Relaxed surfaces of NdCu2Zn9 (I41/amd)

Miller indices refer to the conventional cell with roughly a = 10.4 Å, c = 6.7 Å. A slab's termination, or an adsorbate's site, needn't be the most stable one. Unless it was free, the lattice is the bulk crystal's, which may come from another functional.

A (110) slab (16 Cu, 8 Nd and 72 Zn atoms), relaxed in RPBE:
96
Lattice="6.8232 0 0 0 15.093 0 0 0 30.613" pbc="T T F"
Zn 2.559 9.433 7.955
Nd 5.97 9.433 8.054
Zn 3.839 7.075 8.217
Zn 1.279 11.792 8.217
Zn 4.498 4.556 8.662
Zn 0.619 14.31 8.662
Zn 6.379 6.372 8.796
Zn 5.561 12.494 8.796
Zn 1.966 5.214 8.988
Zn 3.151 13.653 8.988
Cu 1.622 7.632 9.55
Cu 3.495 11.234 9.55
Cu 6.704 3.972 9.753
Cu 5.236 14.895 9.753
Zn 0.397 1.4 10.053
Zn 4.72 2.373 10.053
Zn 3.882 8.734 10.311
Zn 1.236 10.132 10.311
Zn 2.951 0.556 10.719
Zn 2.167 3.218 10.719
Zn 6.36 8.08 10.939
Zn 5.581 10.786 10.939
Zn 0.794 5.665 11.597
Nd 4.219 5.671 11.62
Nd 0.899 13.195 11.62
Zn 4.324 13.201 11.597
Zn 2.133 8.084 12.134
Zn 2.984 10.782 12.134
Zn 5.599 0.587 12.179
Zn 6.342 3.187 12.179
Zn 1.29 1.272 12.739
Zn 3.828 2.502 12.739
Zn 4.641 8.807 12.89
Zn 0.477 10.059 12.89
Cu 1.718 3.787 13.357
Cu 3.4 15.08 13.357
Cu 6.814 7.573 13.453
Cu 5.127 11.293 13.453
Zn 6.366 5.044 13.998
Zn 2.152 6.284 14.013
Zn 2.965 12.582 14.013
Zn 5.575 13.822 13.998
Zn 3.869 4.328 14.65
Zn 1.248 14.538 14.65
Zn 4.66 6.977 14.729
Zn 0.457 11.889 14.729
Zn 2.559 1.887 15.27
Nd 5.97 1.887 15.253
Zn 5.97 9.433 15.343
Nd 2.559 9.433 15.36
Zn 1.249 4.342 15.884
Zn 3.869 14.524 15.884
Zn 0.457 6.992 15.963
Zn 4.66 11.875 15.963
Zn 5.564 5.035 16.6
Zn 2.954 6.276 16.615
Zn 2.163 12.591 16.615
Zn 6.377 13.831 16.6
Cu 1.715 0.026 17.16
Cu 3.402 3.747 17.16
Cu 5.129 7.533 17.256
Cu 6.811 11.333 17.256
Zn 3.888 1.26 17.723
Zn 1.229 2.513 17.723
Zn 0.416 8.818 17.874
Zn 4.702 10.048 17.874
Zn 2.93 8.133 18.434
Zn 2.187 10.733 18.434
Zn 6.396 0.538 18.479
Zn 5.545 3.236 18.479
Nd 0.807 5.649 18.993
Zn 4.205 5.654 19.016
Zn 0.912 13.212 19.016
Nd 4.31 13.218 18.993
Zn 2.169 0.533 19.674
Zn 2.949 3.24 19.674
Zn 5.578 8.102 19.894
Zn 6.362 10.764 19.894
Zn 4.647 1.188 20.302
Zn 0.47 2.586 20.302
Zn 1.308 8.947 20.56
Zn 3.809 9.919 20.56
Cu 3.293 7.348 20.86
Cu 1.825 11.518 20.86
Cu 0.084 0.086 21.063
Cu 5.034 3.688 21.063
Zn 5.378 6.106 21.625
Zn 6.563 12.76 21.625
Zn 2.968 4.948 21.817
Zn 2.15 13.919 21.817
Zn 1.087 6.764 21.951
Zn 4.031 12.102 21.951
Zn 0.427 4.245 22.396
Zn 4.69 14.621 22.396
Nd 2.559 1.887 22.559
Zn 5.97 1.887 22.658

A (110) slab with H added as an adsorbate (16 Cu, 1 H, 8 Nd and 72 Zn atoms), relaxed in RPBE with the first 50 atoms held:
97
Lattice="6.8232 0 0 0 15.093 0 0 0 30.613" pbc="T T F"
Zn 2.559 9.433 6.705
Nd 5.97 9.433 6.804
Zn 3.839 7.075 6.967
Zn 1.279 11.792 6.967
Zn 4.498 4.556 7.412
Zn 0.619 14.31 7.412
Zn 6.379 6.372 7.546
Zn 5.561 12.494 7.546
Zn 1.966 5.214 7.738
Zn 3.151 13.653 7.738
Cu 1.622 7.632 8.3
Cu 3.495 11.234 8.3
Cu 6.704 3.972 8.503
Cu 5.236 14.895 8.503
Zn 0.397 1.4 8.803
Zn 4.72 2.373 8.803
Zn 3.882 8.734 9.061
Zn 1.236 10.132 9.061
Zn 2.951 0.556 9.469
Zn 2.167 3.218 9.469
Zn 6.36 8.08 9.689
Zn 5.581 10.786 9.689
Zn 0.794 5.665 10.347
Zn 4.324 13.201 10.347
Nd 4.219 5.671 10.37
Nd 0.899 13.195 10.37
Zn 5.599 0.587 10.929
Zn 6.342 3.187 10.929
Zn 2.133 8.084 10.884
Zn 2.984 10.782 10.884
Zn 1.29 1.272 11.489
Zn 3.828 2.502 11.489
Zn 4.641 8.807 11.64
Zn 0.477 10.059 11.64
Cu 1.718 3.787 12.107
Cu 3.4 15.08 12.107
Cu 6.814 7.573 12.203
Cu 5.127 11.293 12.203
Zn 6.366 5.044 12.748
Zn 5.575 13.822 12.748
Zn 2.152 6.284 12.763
Zn 2.965 12.582 12.763
Zn 3.869 4.328 13.4
Zn 1.248 14.538 13.4
Zn 4.66 6.977 13.479
Zn 0.457 11.889 13.479
Zn 2.559 1.887 14.02
Nd 5.97 1.887 14.003
Nd 2.559 9.433 14.11
Zn 5.97 9.433 14.093
Zn 1.254 4.343 14.633
Zn 3.866 14.529 14.635
Zn 0.451 6.984 14.698
Zn 4.657 11.883 14.704
Zn 6.376 13.839 15.338
Zn 5.563 5.013 15.356
Zn 2.96 6.277 15.35
Zn 2.157 12.608 15.364
Cu 1.711 0.052 15.911
Cu 3.393 3.751 15.926
Cu 5.135 7.531 15.997
Cu 6.81 11.339 15.992
Zn 3.875 1.278 16.479
Zn 1.22 2.538 16.523
Zn 0.417 8.823 16.605
Zn 4.701 10.05 16.606
Zn 6.367 0.562 17.193
Zn 2.941 8.143 17.169
Zn 2.179 10.742 17.173
Zn 5.522 3.245 17.291
Nd 0.821 5.675 17.694
Nd 4.313 13.196 17.732
Zn 4.195 5.645 17.756
Zn 0.899 13.229 17.758
Zn 2.175 0.537 18.446
Zn 2.963 3.238 18.482
Zn 5.589 8.101 18.625
Zn 6.365 10.755 18.609
Zn 4.649 1.188 19.101
Zn 0.449 2.537 19.088
Zn 1.326 8.96 19.265
Zn 3.822 9.933 19.275
Cu 3.31 7.352 19.589
Cu 1.808 11.509 19.597
Cu 0.041 15.085 19.705
Cu 5.041 3.592 19.974
Zn 5.373 6.081 20.309
Zn 6.531 12.703 20.386
Zn 3.001 4.953 20.622
Zn 1.106 6.82 20.649
Zn 2.107 13.888 20.566
Zn 3.992 12.079 20.71
Zn 0.458 4.336 20.967
Zn 4.638 14.574 21.113
Nd 2.448 1.842 21.386
Zn 6.056 1.722 21.475
H 0.437 1.82 22.645

A (110) slab with H added as an adsorbate (16 Cu, 1 H, 8 Nd and 72 Zn atoms), relaxed in RPBE with the first 50 atoms held:
97
Lattice="6.8232 0 0 0 15.093 0 0 0 30.613" pbc="T T F"
Zn 2.559 9.433 6.705
Nd 5.97 9.433 6.804
Zn 3.839 7.075 6.967
Zn 1.279 11.792 6.967
Zn 4.498 4.556 7.412
Zn 0.619 14.31 7.412
Zn 6.379 6.372 7.546
Zn 5.561 12.494 7.546
Zn 1.966 5.214 7.738
Zn 3.151 13.653 7.738
Cu 1.622 7.632 8.3
Cu 3.495 11.234 8.3
Cu 6.704 3.972 8.503
Cu 5.236 14.895 8.503
Zn 0.397 1.4 8.803
Zn 4.72 2.373 8.803
Zn 3.882 8.734 9.061
Zn 1.236 10.132 9.061
Zn 2.951 0.556 9.469
Zn 2.167 3.218 9.469
Zn 6.36 8.08 9.689
Zn 5.581 10.786 9.689
Zn 0.794 5.665 10.347
Zn 4.324 13.201 10.347
Nd 4.219 5.671 10.37
Nd 0.899 13.195 10.37
Zn 5.599 0.587 10.929
Zn 6.342 3.187 10.929
Zn 2.133 8.084 10.884
Zn 2.984 10.782 10.884
Zn 1.29 1.272 11.489
Zn 3.828 2.502 11.489
Zn 4.641 8.807 11.64
Zn 0.477 10.059 11.64
Cu 1.718 3.787 12.107
Cu 3.4 15.08 12.107
Cu 6.814 7.573 12.203
Cu 5.127 11.293 12.203
Zn 6.366 5.044 12.748
Zn 5.575 13.822 12.748
Zn 2.152 6.284 12.763
Zn 2.965 12.582 12.763
Zn 3.869 4.328 13.4
Zn 1.248 14.538 13.4
Zn 4.66 6.977 13.479
Zn 0.457 11.889 13.479
Zn 2.559 1.887 14.02
Nd 5.97 1.887 14.003
Nd 2.559 9.433 14.11
Zn 5.97 9.433 14.093
Zn 1.245 4.35 14.636
Zn 3.868 14.52 14.626
Zn 0.456 6.992 14.712
Zn 4.662 11.881 14.71
Zn 5.561 5.039 15.346
Zn 6.375 13.836 15.345
Zn 2.958 6.271 15.373
Zn 2.166 12.592 15.361
Cu 1.713 0.031 15.903
Cu 3.399 3.737 15.884
Cu 5.132 7.529 16.017
Cu 6.815 11.333 16
Zn 3.886 1.258 16.454
Zn 1.223 2.52 16.484
Zn 0.416 8.817 16.635
Zn 4.704 10.049 16.622
Zn 6.391 0.547 17.225
Zn 5.54 3.226 17.194
Zn 2.937 8.134 17.193
Zn 2.184 10.734 17.187
Nd 0.804 5.65 17.755
Zn 4.214 5.645 17.783
Zn 0.911 13.227 17.759
Nd 4.319 13.212 17.754
Zn 2.161 0.546 18.419
Zn 2.952 3.232 18.405
Zn 6.366 10.779 18.635
Zn 5.588 8.109 18.663
Zn 4.637 1.215 19.043
Zn 0.446 2.597 19.031
Zn 1.319 8.976 19.308
Zn 3.817 9.947 19.297
Cu 3.303 7.379 19.624
Cu 1.821 11.546 19.609
Cu 0.072 0.125 19.828
Cu 5.034 3.724 19.773
Zn 5.371 6.141 20.419
Zn 6.548 12.788 20.355
Zn 2.983 4.982 20.556
Zn 2.133 13.946 20.575
Zn 1.099 6.841 20.731
Zn 4.015 12.125 20.713
Zn 0.424 4.329 21.066
Zn 4.661 14.647 21.154
Nd 2.466 1.924 21.316
Zn 5.899 1.896 21.395
H 0.439 2.895 22.276

A (110) slab with H added as an adsorbate (16 Cu, 1 H, 8 Nd and 72 Zn atoms), relaxed in RPBE with the first 50 atoms held:
97
Lattice="6.8232 0 0 0 15.093 0 0 0 30.613" pbc="T T F"
Zn 2.559 9.433 6.705
Nd 5.97 9.433 6.804
Zn 3.839 7.075 6.967
Zn 1.279 11.792 6.967
Zn 4.498 4.556 7.412
Zn 0.619 14.31 7.412
Zn 6.379 6.372 7.546
Zn 5.561 12.494 7.546
Zn 1.966 5.214 7.738
Zn 3.151 13.653 7.738
Cu 1.622 7.632 8.3
Cu 3.495 11.234 8.3
Cu 6.704 3.972 8.503
Cu 5.236 14.895 8.503
Zn 0.397 1.4 8.803
Zn 4.72 2.373 8.803
Zn 3.882 8.734 9.061
Zn 1.236 10.132 9.061
Zn 2.951 0.556 9.469
Zn 2.167 3.218 9.469
Zn 6.36 8.08 9.689
Zn 5.581 10.786 9.689
Zn 0.794 5.665 10.347
Zn 4.324 13.201 10.347
Nd 4.219 5.671 10.37
Nd 0.899 13.195 10.37
Zn 5.599 0.587 10.929
Zn 6.342 3.187 10.929
Zn 2.133 8.084 10.884
Zn 2.984 10.782 10.884
Zn 1.29 1.272 11.489
Zn 3.828 2.502 11.489
Zn 4.641 8.807 11.64
Zn 0.477 10.059 11.64
Cu 1.718 3.787 12.107
Cu 3.4 15.08 12.107
Cu 6.814 7.573 12.203
Cu 5.127 11.293 12.203
Zn 6.366 5.044 12.748
Zn 5.575 13.822 12.748
Zn 2.152 6.284 12.763
Zn 2.965 12.582 12.763
Zn 3.869 4.328 13.4
Zn 1.248 14.538 13.4
Zn 4.66 6.977 13.479
Zn 0.457 11.889 13.479
Zn 2.559 1.887 14.02
Nd 5.97 1.887 14.003
Nd 2.559 9.433 14.11
Zn 5.97 9.433 14.093
Zn 1.25 4.341 14.637
Zn 3.868 14.526 14.637
Zn 0.457 6.984 14.701
Zn 4.66 11.882 14.701
Zn 5.56 5.021 15.345
Zn 6.38 13.845 15.345
Zn 2.965 6.264 15.36
Zn 2.153 12.602 15.36
Cu 1.72 0.038 15.916
Cu 3.397 3.735 15.916
Cu 5.135 7.522 16.001
Cu 6.806 11.344 16.001
Zn 3.889 1.261 16.505
Zn 1.228 2.512 16.505
Zn 0.417 8.823 16.605
Zn 4.7 10.043 16.605
Zn 6.385 0.55 17.231
Zn 5.556 3.223 17.231
Zn 2.94 8.129 17.174
Zn 2.177 10.737 17.174
Nd 0.807 5.677 17.707
Nd 4.31 13.19 17.707
Zn 4.214 5.627 17.771
Zn 0.904 13.239 17.771
Zn 2.181 0.534 18.457
Zn 2.936 3.239 18.457
Zn 5.584 8.107 18.618
Zn 6.356 10.759 18.618
Zn 4.667 1.228 19.116
Zn 0.451 2.545 19.116
Zn 1.312 8.95 19.272
Zn 3.806 9.916 19.272
Cu 3.315 7.36 19.6
Cu 1.803 11.506 19.6
Cu 0.065 0.06 19.796
Cu 5.052 3.713 19.796
Zn 5.397 6.134 20.363
Zn 6.544 12.732 20.363
Zn 3.016 4.972 20.609
Zn 2.102 13.895 20.609
Zn 1.122 6.812 20.684
Zn 3.995 12.054 20.684
Zn 0.479 4.32 21.011
Zn 4.639 14.546 21.011
Nd 2.559 1.887 21.347
Zn 5.97 1.887 21.429
H 5.97 1.887 23.02
